Relaxed structures from a DFT study of an O vacancy near the interface of amorphous HfO2 on monolayer WSe2

They can include metastable forms and reference structures, such as a clean host or a free molecule. Learned potentials proposed many of the starting structures, and made any amorphous part.

A reaction's end (H9Hf50O103Se32W16, charge +1), relaxed in r2SCAN+rVV10:
210
Lattice="13.1978 0 0 0 11.4296 0 0 0 20.1295" pbc="T T T"
Se 8.68 0.649 1.544
Se 6.995 3.498 1.536
Se 8.666 6.385 1.53
Se 2.034 0.641 1.625
Se 5.332 0.673 1.596
Se 11.974 0.651 1.588
Se 0.406 3.502 1.596
Se 3.665 3.475 1.611
Se 10.342 3.497 1.554
Se 2.038 6.37 1.615
Se 5.301 6.361 1.559
Se 11.984 6.351 1.59
Se 0.407 9.222 1.596
Se 7.021 9.25 1.554
Se 10.335 9.235 1.566
Se 3.661 9.262 1.611
W 5.356 2.577 3.249
W 8.672 2.558 3.199
W 3.678 5.396 3.248
W 7.008 5.418 3.18
W 10.311 5.408 3.213
W 5.346 8.296 3.201
W 8.668 8.286 3.208
W 11.956 8.26 3.249
W 10.312 11.134 3.24
W 7.025 11.151 3.221
W 2.031 2.54 3.288
W 11.951 2.551 3.257
W 0.392 5.403 3.271
W 2.05 8.279 3.276
W 0.396 11.117 3.285
W 3.699 11.138 3.287
Se 5.359 6.377 4.829
Se 8.647 6.367 4.849
Se 5.397 0.68 4.927
Se 8.663 0.671 4.893
Se 11.937 0.652 4.932
Se 0.374 3.512 4.942
Se 3.689 3.502 4.925
Se 7.048 3.533 4.851
Se 10.288 3.517 4.896
Se 2.035 6.362 4.918
Se 11.927 6.359 4.923
Se 0.391 9.208 4.943
Se 3.727 9.216 4.927
Se 7.009 9.231 4.87
Se 10.298 9.223 4.905
Se 2.045 0.636 4.961
H 5.852 6.686 7.019
H 2.912 5.753 7.061
O 5.514 3.435 7.283
H 8.494 7.116 7.273
H 0.373 0.419 7.459
O 0.132 10.926 7.642
O 1.038 2.182 7.716
O 3.547 6.072 7.718
O 6.158 6.334 7.869
O 11.174 2.278 7.971
O 8.406 7.776 7.976
Hf 6.049 1.718 8.102
O 2.944 9.394 8.09
O 4.096 0.989 8.263
O 13.14 5.22 8.317
O 8.053 1.333 8.502
Hf 12.793 3.337 8.485
O 1.049 7.783 8.493
Hf 5.044 4.72 8.711
O 11.929 8.711 8.889
Hf 2.464 1.917 9.03
O 10.697 6.444 9.021
O 6.082 11.138 8.95
Hf 3.002 7.58 9.053
Hf 0.641 9.745 9.068
O 3.267 3.779 9.222
Hf 10.007 8.305 9.295
Hf 4.12 10.488 9.253
O 5.036 8.523 9.359
Hf 10.023 1.969 9.486
Hf 12.745 6.789 9.5
Hf 6.85 7.483 9.464
O 8.864 3.699 9.635
O 2.084 11.405 9.641
O 5.862 2.884 9.719
O 9.95 11.16 9.837
O 8.116 9.178 9.888
Hf 7.867 11.211 9.905
O 6.473 5.488 10.148
O 0.876 3.057 10.151
O 11.464 3.716 10.19
O 4.024 6.036 10.23
O 2.279 9.101 10.521
Hf 9.963 5.204 10.579
O 1.598 6.353 10.551
O 8.779 6.988 10.701
Hf 2.381 4.538 10.944
O 13.066 10.732 10.854
O 11.374 1.445 11.01
Hf 7.345 3.309 11.023
O 8.35 1.422 11.128
O 3.05 1.846 11.12
O 13.082 8.111 11.171
O 10.463 8.909 11.235
O 4.274 10.767 11.341
O 11.61 6.074 11.386
O 6.386 7.821 11.59
Hf 11.18 10.939 11.596
O 7.065 10.478 11.709
Hf 1.743 11.26 11.698
Hf 12.732 2.866 11.763
Hf 5.223 6.06 11.883
O 8.912 4.349 12.118
Hf 1.698 7.894 12.057
Hf 8.42 8.686 12.091
Hf 4.401 1.294 12.445
O 6.294 1.952 12.35
O 0.895 4.409 12.379
O 3.762 4.644 12.377
O 3.778 7.828 12.431
O 6.387 4.481 12.476
O 0.7 1.376 12.646
Hf 5.25 9.364 12.587
Hf 11.687 7.636 12.662
O 9.355 10.645 12.916
O 1.373 9.701 13.017
Hf 7.619 0.516 13.13
H 11.32 0.864 13.275
O 11.799 3.598 13.347
O 2.925 0.242 13.351
O 9.743 7.988 13.51
O 11.85 9.64 13.468
O 0.448 7.313 13.636
O 5.578 11.296 13.612
O 7.106 8.897 13.722
O 8.59 2.235 13.778
Hf 7.846 4.21 13.915
O 3.701 2.517 13.992
O 5.164 6.296 14.043
O 7.975 6.198 14.126
O 11.517 6.165 14.175
Hf 0.199 5.177 14.253
Hf 10.528 2.43 14.353
Hf 1.881 1.615 14.466
Hf 4.227 4.4 14.464
O 2.532 5.634 14.557
O 4.716 9.014 14.611
Hf 0.395 9.57 14.806
Hf 10.212 10.075 14.849
O 0.728 3.238 14.871
O 6.2 3.876 15.04
O 9.614 4.234 15.142
Hf 6.613 7.506 15.109
O 7.691 11.299 15.108
Hf 9.78 6.472 15.17
Hf 3.401 7.339 15.243
O 10.109 0.697 15.394
O 1.274 11.309 15.395
Hf 5.613 10.711 15.556
O 1.888 8.597 15.751
O 12.001 10.411 15.842
O 10.224 8.335 15.933
O 11.511 2.588 16.136
O 13.151 5.228 16.266
O 7.959 6.847 16.446
O 5.11 7.082 16.37
O 2.283 2.103 16.486
O 4.187 4.028 16.537
O 6.064 1.121 16.619
O 6.625 9.295 16.583
O 4.002 11.06 16.802
Hf 8.323 0.752 16.916
O 8.122 2.834 16.858
Hf 0.228 3.227 16.943
Hf 6.184 3.383 17.04
O 2.856 6.626 17.047
O 10.198 5.797 17.104
O 12.701 7.961 17.122
O 9.674 10.531 17.118
Hf 11.405 0.524 17.17
Hf 10.075 3.699 17.317
Hf 1.951 0.145 17.398
O 0.09 1.168 17.592
Hf 1.558 8.001 17.851
Hf 10.793 8.782 17.864
O 9.964 1.642 18.015
O 6.422 5.13 18.001
Hf 3.201 3.119 18.108
Hf 12.327 6.075 18.098
O 11.871 4.029 18.233
Hf 4.675 6.476 18.205
Hf 8.131 6.411 18.337
O 1.361 9.959 18.31
Hf 5.08 0.499 18.41
O 1.396 3.736 18.427
O 7.319 0.003 18.502
O 5.22 2.58 18.633
O 8.805 8.353 18.605
Hf 7.025 9.397 18.556
O 11.788 10.446 18.646
O 3.112 1.121 18.778
H 12.745 10.323 18.826
O 8.957 4.541 18.939
O 6.397 7.462 18.895
O 3.541 8.074 18.905
O 0.806 6.588 18.986
O 3.581 4.986 19.137
O 11.092 7.266 19.082
H 4.026 8.902 19.158
O 5.224 10.094 19.16
H 2.662 5.301 19.267
H 8.431 3.962 19.51

A reaction's end (H9Hf50O103Se32W16, charge +1), relaxed in r2SCAN+rVV10:
210
Lattice="13.1978 0 0 0 11.4296 0 0 0 20.1295" pbc="T T T"
Se 8.662 0.64 1.533
Se 6.978 3.49 1.518
Se 10.325 3.489 1.54
Se 5.282 6.357 1.543
Se 8.648 6.382 1.517
Se 7.004 9.244 1.544
Se 2.015 0.632 1.611
Se 11.955 0.641 1.577
Se 5.314 0.663 1.584
Se 0.386 3.492 1.58
Se 3.645 3.464 1.594
Se 11.959 6.349 1.565
Se 2.015 6.364 1.593
Se 0.387 9.215 1.583
Se 10.315 9.228 1.555
Se 3.643 9.256 1.598
W 11.933 2.542 3.244
W 5.338 2.571 3.233
W 8.654 2.55 3.184
W 0.369 5.398 3.249
W 3.656 5.388 3.227
W 6.988 5.411 3.162
W 10.293 5.401 3.197
W 5.326 8.289 3.189
W 8.649 8.28 3.198
W 11.936 8.252 3.236
W 7.007 11.143 3.211
W 10.294 11.126 3.23
W 2.013 2.532 3.274
W 2.029 8.269 3.261
W 0.378 11.109 3.273
W 3.679 11.131 3.275
Se 7.029 3.528 4.833
Se 5.337 6.366 4.81
Se 8.627 6.358 4.833
Se 2.027 0.63 4.948
Se 11.92 0.644 4.921
Se 5.377 0.675 4.913
Se 8.645 0.666 4.882
Se 0.356 3.507 4.926
Se 3.671 3.497 4.909
Se 10.27 3.51 4.881
Se 2.015 6.35 4.9
Se 11.909 6.35 4.906
Se 0.372 9.198 4.93
Se 3.705 9.207 4.916
Se 6.989 9.223 4.86
Se 10.28 9.215 4.895
H 5.822 6.718 7.007
H 2.852 5.791 7.145
O 5.528 3.427 7.254
H 8.506 7.096 7.253
H 0.392 0.428 7.465
O 1.047 2.158 7.694
O 3.556 6.143 7.708
O 0.166 10.932 7.66
O 6.148 6.349 7.843
O 11.18 2.232 7.969
O 8.424 7.755 7.958
Hf 6.049 1.714 8.088
O 2.858 9.42 8.194
O 4.093 0.981 8.27
O 13.144 5.198 8.311
O 8.048 1.329 8.495
Hf 12.797 3.313 8.458
O 1.069 7.75 8.524
Hf 5.042 4.722 8.671
O 11.959 8.679 8.889
O 6.086 11.12 8.92
Hf 2.464 1.927 9.027
O 10.72 6.421 9.026
O 3.225 3.823 9.087
Hf 3.007 7.555 9.126
Hf 0.667 9.724 9.06
Hf 10.029 8.28 9.279
Hf 4.124 10.505 9.272
Hf 6.865 7.468 9.447
O 5.007 8.515 9.371
Hf 10.032 1.96 9.493
Hf 12.768 6.754 9.518
O 8.867 3.685 9.623
O 5.853 2.894 9.694
O 2.108 0.023 9.758
O 9.95 11.159 9.841
O 8.129 9.167 9.865
Hf 7.864 11.199 9.885
O 0.866 3.017 10.12
O 6.491 5.485 10.117
O 11.463 3.674 10.169
O 4.048 5.978 10.233
Hf 9.971 5.182 10.575
O 1.642 6.313 10.566
O 2.215 9.115 10.626
O 8.778 6.968 10.659
Hf 2.455 4.443 10.943
O 13.018 10.664 10.861
Hf 7.339 3.309 10.997
O 8.327 1.411 11.117
O 11.339 1.431 11.065
O 3.167 2.164 11.097
O 13.084 8.044 11.207
O 10.47 8.891 11.222
O 4.301 10.802 11.33
O 11.615 6.016 11.4
O 6.402 7.816 11.571
Hf 11.151 10.917 11.603
Hf 12.759 2.822 11.738
O 7.058 10.473 11.686
Hf 1.667 11.061 11.768
Hf 5.243 6.057 11.884
O 8.918 4.329 12.11
Hf 1.687 7.802 12.113
Hf 8.426 8.658 12.062
O 6.273 1.957 12.342
Hf 4.37 1.323 12.406
O 0.932 4.351 12.354
O 3.792 4.655 12.399
O 3.8 7.82 12.408
O 6.405 4.481 12.452
O 0.681 1.31 12.624
Hf 5.269 9.368 12.575
Hf 11.676 7.594 12.674
O 9.345 10.62 12.905
Hf 7.596 0.516 13.103
O 1.31 9.579 13.125
O 2.897 0.218 13.295
H 11.295 0.782 13.342
O 11.821 3.581 13.325
O 9.708 7.855 13.419
O 11.81 9.564 13.557
O 5.578 11.3 13.609
O 0.43 7.201 13.652
O 7.123 8.891 13.699
O 8.602 2.215 13.76
Hf 7.837 4.181 13.903
O 3.667 2.482 13.996
O 7.939 6.162 14.136
O 5.175 6.286 14.053
Hf 0.154 5.11 14.194
O 11.49 6.122 14.183
Hf 10.531 2.443 14.35
Hf 1.848 1.552 14.457
Hf 4.215 4.369 14.455
O 2.562 5.619 14.557
O 4.754 9.003 14.599
O 0.716 3.181 14.85
Hf 10.167 10.167 14.853
O 6.19 3.837 15.018
Hf 0.302 9.447 14.975
O 9.614 4.227 15.13
Hf 9.751 6.479 15.136
Hf 6.618 7.509 15.092
O 7.724 11.293 15.09
Hf 3.441 7.311 15.242
O 10.083 0.759 15.449
O 1.235 11.258 15.421
Hf 5.623 10.713 15.546
O 1.985 8.608 15.754
O 10.161 8.386 15.859
O 11.936 10.454 15.901
O 11.522 2.613 16.141
O 13.194 5.213 16.207
O 7.965 6.855 16.436
O 5.145 7.103 16.384
O 2.272 2.096 16.482
O 4.193 4.012 16.534
O 6.086 1.126 16.604
O 6.653 9.318 16.58
O 4.013 11.073 16.79
Hf 8.308 0.794 16.912
O 8.126 2.871 16.852
Hf 0.256 3.227 16.927
O 12.789 8.062 16.867
Hf 6.184 3.397 17.033
O 10.227 5.832 17.072
O 2.903 6.603 17.053
Hf 11.395 0.578 17.217
O 9.633 10.578 17.155
Hf 10.091 3.732 17.309
Hf 1.952 0.153 17.396
O 0.089 1.192 17.619
Hf 1.637 8.032 17.822
Hf 10.793 8.853 17.776
Hf 12.353 6.117 17.948
O 9.956 1.701 18.044
O 6.426 5.143 17.998
Hf 3.213 3.117 18.105
O 11.899 4.097 18.203
Hf 4.702 6.486 18.213
Hf 8.13 6.434 18.325
O 1.365 9.971 18.313
Hf 5.093 0.5 18.401
O 1.417 3.76 18.411
O 7.315 0.037 18.514
Hf 7.068 9.426 18.541
O 5.237 2.58 18.625
O 8.845 8.359 18.583
O 11.772 10.477 18.66
O 3.126 1.124 18.776
O 8.981 4.582 18.928
O 0.788 6.646 18.894
O 6.427 7.489 18.893
O 3.573 8.103 18.89
H 12.723 10.344 18.858
O 11.223 7.381 18.966
O 3.617 4.98 19.138
H 4.075 8.93 19.129
O 5.247 10.091 19.14
H 2.697 5.29 19.265
H 8.467 3.996 19.503

A reaction's end (H9Hf50O103Se32W16, charge +1), relaxed in r2SCAN+rVV10:
210
Lattice="13.1978 0 0 0 11.4296 0 0 0 20.1295" pbc="T T T"
Se 8.665 0.602 1.52
Se 6.98 3.455 1.514
Se 10.328 3.454 1.523
Se 5.292 6.319 1.537
Se 8.651 6.344 1.507
Se 7.009 9.206 1.538
Se 10.32 9.189 1.542
Se 2.022 0.593 1.602
Se 5.32 0.63 1.581
Se 11.961 0.604 1.56
Se 3.654 3.431 1.584
Se 0.393 3.457 1.562
Se 2.028 6.328 1.591
Se 11.969 6.308 1.561
Se 0.394 9.178 1.572
Se 3.65 9.221 1.592
W 5.342 2.535 3.229
W 8.66 2.513 3.171
W 11.938 2.508 3.226
W 0.379 5.357 3.24
W 3.666 5.351 3.222
W 6.996 5.375 3.159
W 10.297 5.364 3.184
W 8.656 8.242 3.189
W 11.943 8.216 3.225
W 5.333 8.252 3.182
W 7.013 11.107 3.203
W 10.3 11.089 3.214
W 2.017 2.496 3.259
W 2.036 8.236 3.253
W 0.382 11.073 3.261
W 3.685 11.096 3.269
Se 7.039 3.486 4.827
Se 5.346 6.33 4.806
Se 8.637 6.322 4.828
Se 2.028 0.596 4.937
Se 5.385 0.64 4.91
Se 8.655 0.628 4.868
Se 11.923 0.612 4.903
Se 0.361 3.467 4.912
Se 3.669 3.458 4.898
Se 10.276 3.474 4.863
Se 2.019 6.315 4.888
Se 11.915 6.311 4.894
Se 0.376 9.164 4.92
Se 3.712 9.171 4.907
Se 6.997 9.187 4.851
Se 10.288 9.18 4.883
H 2.933 5.831 6.976
H 5.818 6.73 6.994
O 5.468 3.473 7.241
H 8.45 7.093 7.25
H 0.382 0.404 7.422
O 0.107 10.923 7.62
O 0.99 2.151 7.732
O 3.523 6.104 7.694
O 6.131 6.372 7.84
O 11.084 2.377 7.854
Hf 5.989 1.757 8.043
O 8.396 7.751 7.96
O 2.933 9.411 8.073
O 4.078 1.003 8.211
O 8.038 1.341 8.38
O 13.11 5.129 8.436
Hf 12.754 3.253 8.543
O 1.028 7.788 8.459
Hf 5.012 4.759 8.681
O 11.9 8.7 8.858
Hf 2.457 1.935 9.026
O 10.712 6.373 9.008
Hf 2.983 7.602 9.032
O 6.073 11.204 8.986
Hf 0.615 9.759 9.055
O 3.243 3.803 9.185
Hf 4.1 10.514 9.24
Hf 9.809 2.068 9.257
Hf 10.01 8.218 9.262
O 5.041 8.561 9.318
Hf 6.824 7.509 9.438
Hf 12.765 6.788 9.497
O 8.799 3.823 9.554
O 2.089 11.413 9.599
O 5.847 2.913 9.664
O 8.187 9.235 9.839
O 10.068 0.061 9.949
Hf 7.843 11.247 9.898
O 6.45 5.521 10.111
O 0.875 3.024 10.183
O 4.014 6.069 10.199
O 11.378 3.285 10.311
O 1.592 6.386 10.529
O 2.244 9.118 10.489
Hf 9.941 5.204 10.61
O 8.801 6.971 10.693
O 13.034 10.87 10.791
Hf 2.38 4.563 10.922
O 8.254 1.516 11.022
Hf 7.277 3.393 11.004
O 3.125 1.835 11.072
O 13.066 8.142 11.133
O 10.449 8.929 11.182
O 4.211 10.757 11.334
O 11.639 6.024 11.354
O 6.393 7.863 11.542
Hf 11.192 10.929 11.615
O 7.044 10.523 11.664
Hf 1.82 11.275 11.675
Hf 12.796 2.89 11.878
Hf 5.204 6.098 11.885
Hf 1.698 7.919 12.045
O 8.924 4.316 12.099
Hf 8.414 8.732 12.069
O 0.921 4.456 12.345
O 3.776 4.655 12.338
O 11.287 1.388 12.418
O 6.291 2.043 12.398
O 3.782 7.86 12.374
O 0.823 1.424 12.55
Hf 4.382 1.367 12.518
O 6.422 4.57 12.451
Hf 11.673 7.655 12.63
Hf 5.237 9.399 12.571
O 9.323 10.649 12.855
O 1.366 9.729 12.965
Hf 7.625 0.563 13.122
O 2.919 0.26 13.371
O 11.83 9.703 13.388
O 11.983 3.758 13.484
O 9.729 8.041 13.485
O 0.415 7.399 13.613
O 5.583 11.328 13.59
O 7.103 8.912 13.692
O 8.646 2.223 13.754
Hf 7.847 4.158 13.927
O 3.632 2.55 13.983
O 5.146 6.318 14.027
O 7.98 6.171 14.098
O 11.505 6.242 14.135
Hf 10.659 2.394 14.2
Hf 0.227 5.22 14.277
Hf 1.707 1.522 14.514
Hf 4.146 4.396 14.474
O 2.522 5.733 14.485
O 4.699 9.042 14.581
H 12.941 1.279 14.81
Hf 0.416 9.52 14.787
Hf 10.173 9.988 14.81
O 0.997 3.434 14.923
O 6.158 3.871 14.996
O 10.341 0.614 15.107
O 9.636 4.221 15.072
Hf 6.623 7.494 15.075
O 7.718 11.332 15.068
Hf 9.774 6.421 15.15
Hf 3.428 7.36 15.255
Hf 5.606 10.726 15.546
O 1.429 11.118 15.47
O 1.855 8.51 15.755
O 10.217 8.263 15.923
O 12.009 10.203 15.853
O 11.482 2.641 16.101
O 13.068 5.244 16.267
O 7.946 6.849 16.416
O 5.143 7.105 16.37
O 2.266 2.02 16.503
O 4.16 4.016 16.525
O 6.633 9.315 16.549
O 6.065 1.102 16.61
O 8.107 2.819 16.816
O 4.034 11.02 16.833
Hf 11.48 0.519 16.942
Hf 8.321 0.719 16.919
Hf 0.225 3.206 16.882
O 9.679 10.533 16.921
Hf 6.172 3.368 17.006
O 2.89 6.591 17.043
O 10.135 5.759 17.089
O 12.712 7.908 17.168
Hf 10.067 3.662 17.258
Hf 1.951 0.089 17.442
O 0.099 1.135 17.585
Hf 10.833 8.777 17.805
O 9.99 1.562 17.861
Hf 1.556 7.942 17.864
O 6.447 5.109 17.958
Hf 3.18 3.08 18.088
Hf 12.311 6.027 18.127
O 11.842 3.999 18.226
Hf 4.704 6.432 18.19
Hf 8.192 6.398 18.299
Hf 5.086 0.478 18.415
O 1.379 3.731 18.372
O 1.395 9.887 18.354
O 8.819 8.378 18.546
Hf 7.016 9.358 18.526
O 7.345 11.409 18.491
O 5.219 2.569 18.603
O 11.713 10.499 18.57
O 3.133 1.095 18.804
O 8.952 4.505 18.924
O 6.429 7.429 18.881
O 3.565 8.014 18.919
H 12.64 10.409 18.857
O 0.805 6.529 19.004
O 11.038 7.242 19.043
O 3.585 4.947 19.121
H 2.669 5.277 19.236
H 4.032 8.848 19.171
O 5.243 10.078 19.179
H 8.387 3.945 19.473

A reaction's end (H9Hf50O103Se32W16, charge +1), relaxed in r2SCAN+rVV10:
210
Lattice="13.1978 0 0 0 11.4296 0 0 0 20.1295" pbc="T T T"
Se 5.322 0.675 1.36
Se 8.64 0.614 1.55
Se 11.97 0.643 1.548
Se 6.957 3.481 1.52
Se 10.325 3.475 1.518
Se 5.288 6.382 1.503
Se 8.653 6.377 1.454
Se 10.341 9.218 1.52
Se 7.027 9.289 1.535
Se 2.047 0.6 1.632
Se 3.677 3.443 1.601
Se 0.403 3.479 1.564
Se 2.027 6.349 1.576
Se 11.971 6.327 1.551
Se 0.389 9.2 1.558
Se 3.633 9.303 1.612
W 6.992 5.459 3.127
W 5.345 2.385 3.215
W 8.661 2.548 3.163
W 11.942 2.538 3.224
W 0.388 5.379 3.235
W 3.69 5.421 3.203
W 10.282 5.395 3.167
W 11.943 8.24 3.213
W 2.005 8.251 3.239
W 5.332 8.297 3.157
W 8.702 8.252 3.159
W 10.339 11.092 3.203
W 3.856 11.224 3.248
W 6.841 11.245 3.199
W 2.013 2.522 3.259
W 0.354 11.077 3.255
Se 8.639 0.639 4.832
Se 7.01 3.523 4.783
Se 5.358 6.397 4.792
Se 8.63 6.358 4.82
Se 7.013 9.253 4.799
Se 2.067 0.596 4.901
Se 11.925 0.644 4.909
Se 0.365 3.493 4.917
Se 3.703 3.485 4.854
Se 10.266 3.507 4.851
Se 2.038 6.341 4.886
Se 11.909 6.331 4.877
Se 0.373 9.177 4.913
Se 3.713 9.243 4.871
Se 10.293 9.2 4.874
Se 5.437 0.706 5.129
H 3.018 5.964 6.914
H 5.896 6.637 6.951
O 5.45 3.443 7.236
H 8.455 7.137 7.184
H 0.396 0.352 7.326
O 1.038 2.135 7.706
O 3.521 6.119 7.737
O 0.132 10.922 7.687
O 11.088 2.348 7.848
O 6.147 6.326 7.843
Hf 5.981 1.685 7.912
O 8.414 7.725 7.959
O 2.826 9.395 8.216
O 4.076 0.965 8.27
O 8.033 1.304 8.373
Hf 12.777 3.212 8.469
O 13.133 5.089 8.518
O 1.051 7.726 8.55
Hf 5.019 4.706 8.663
O 11.944 8.674 8.918
Hf 2.444 1.9 9.041
O 10.741 6.352 9.036
O 6.076 11.153 8.971
O 3.208 3.785 9.134
Hf 2.993 7.522 9.109
Hf 0.671 9.723 9.056
Hf 9.778 2.05 9.209
Hf 10.037 8.191 9.237
Hf 4.111 10.494 9.256
Hf 6.843 7.467 9.415
O 5.01 8.517 9.353
O 8.784 3.799 9.545
O 5.861 2.896 9.631
Hf 12.784 6.739 9.567
O 2.127 11.409 9.729
O 8.217 9.222 9.845
O 10.09 0.046 9.941
Hf 7.825 11.222 9.881
O 6.461 5.518 10.127
O 0.809 2.896 10.168
O 4.018 5.974 10.239
O 11.332 3.298 10.305
Hf 9.931 5.174 10.603
O 1.62 6.296 10.613
O 8.796 6.954 10.669
O 2.195 9.101 10.656
O 13.049 10.784 10.878
O 8.261 1.484 11.019
Hf 7.256 3.351 10.973
Hf 2.463 4.424 10.957
O 3.115 2.109 11.14
O 13.081 8.05 11.237
O 10.471 8.89 11.189
O 11.625 5.959 11.405
O 4.215 10.78 11.351
O 6.415 7.842 11.55
Hf 11.15 10.857 11.561
O 7.026 10.5 11.659
Hf 12.717 2.91 11.792
Hf 1.824 10.954 11.762
Hf 5.228 6.084 11.888
Hf 8.418 8.684 12.044
O 8.92 4.297 12.103
Hf 1.703 7.772 12.148
Hf 4.378 1.338 12.443
O 11.353 1.341 12.423
O 6.271 1.99 12.361
O 0.95 4.303 12.36
O 3.802 4.641 12.401
O 3.818 7.826 12.397
O 6.403 4.518 12.452
Hf 5.281 9.376 12.6
O 0.672 1.246 12.747
Hf 11.675 7.602 12.684
O 9.334 10.632 12.828
H 13.012 0.86 13.021
Hf 7.604 0.534 13.113
O 1.354 9.558 13.133
O 2.912 0.23 13.335
O 11.895 3.767 13.393
O 9.718 7.97 13.451
O 11.832 9.619 13.517
O 5.588 11.306 13.623
O 0.421 7.237 13.685
O 7.143 8.911 13.69
O 8.607 2.213 13.758
Hf 7.826 4.178 13.912
O 3.721 2.486 14.03
O 7.952 6.175 14.104
O 5.176 6.298 14.064
Hf 10.579 2.442 14.167
Hf 0.186 5.126 14.237
O 11.497 6.185 14.188
Hf 4.217 4.391 14.485
O 2.543 5.655 14.521
Hf 1.951 1.543 14.614
O 4.771 9.002 14.598
Hf 10.113 10.032 14.796
O 0.777 3.148 14.867
O 10.604 0.598 14.963
O 6.182 3.854 15.02
Hf 0.319 9.35 15.033
O 9.612 4.22 15.078
Hf 9.745 6.443 15.15
Hf 6.638 7.526 15.118
O 7.788 11.361 15.065
Hf 3.467 7.316 15.269
O 1.181 11.229 15.438
Hf 5.594 10.718 15.593
O 2.047 8.624 15.777
O 10.156 8.3 15.89
O 11.497 2.62 16.035
O 11.92 10.166 16.026
O 13.194 5.184 16.204
O 7.956 6.812 16.436
O 5.17 7.121 16.407
O 2.347 2.045 16.526
O 4.175 4.017 16.544
O 6.066 1.078 16.649
O 6.682 9.349 16.581
O 8.092 2.846 16.811
O 12.895 7.941 16.826
O 3.968 11.05 16.78
O 9.621 10.637 16.864
Hf 11.425 0.564 16.968
Hf 8.241 0.757 16.979
Hf 0.219 3.208 16.953
Hf 6.172 3.408 17.05
O 2.928 6.565 17.046
O 10.219 5.789 17.052
Hf 10.065 3.696 17.221
Hf 1.951 0.088 17.447
O 0.073 1.167 17.543
Hf 10.816 8.895 17.739
O 9.955 1.626 17.843
Hf 1.656 7.966 17.855
O 6.448 5.134 17.996
Hf 12.352 6.099 17.951
O 11.876 4.05 18.148
Hf 3.211 3.109 18.16
Hf 4.728 6.457 18.24
Hf 8.182 6.429 18.347
O 1.402 9.901 18.322
O 1.396 3.725 18.408
Hf 5.073 0.491 18.49
O 8.867 8.405 18.491
O 7.33 0.015 18.572
O 5.226 2.586 18.615
Hf 7.044 9.396 18.615
O 11.541 10.62 18.634
O 3.111 1.1 18.803
O 8.993 4.539 18.872
O 0.785 6.577 18.903
O 11.231 7.41 18.898
O 6.466 7.459 18.89
O 3.575 8.029 18.924
O 3.624 4.965 19.141
O 5.201 10.033 19.059
H 4.044 8.867 19.182
H 12.286 10.644 19.249
H 2.734 5.293 19.382
H 8.534 3.993 19.529
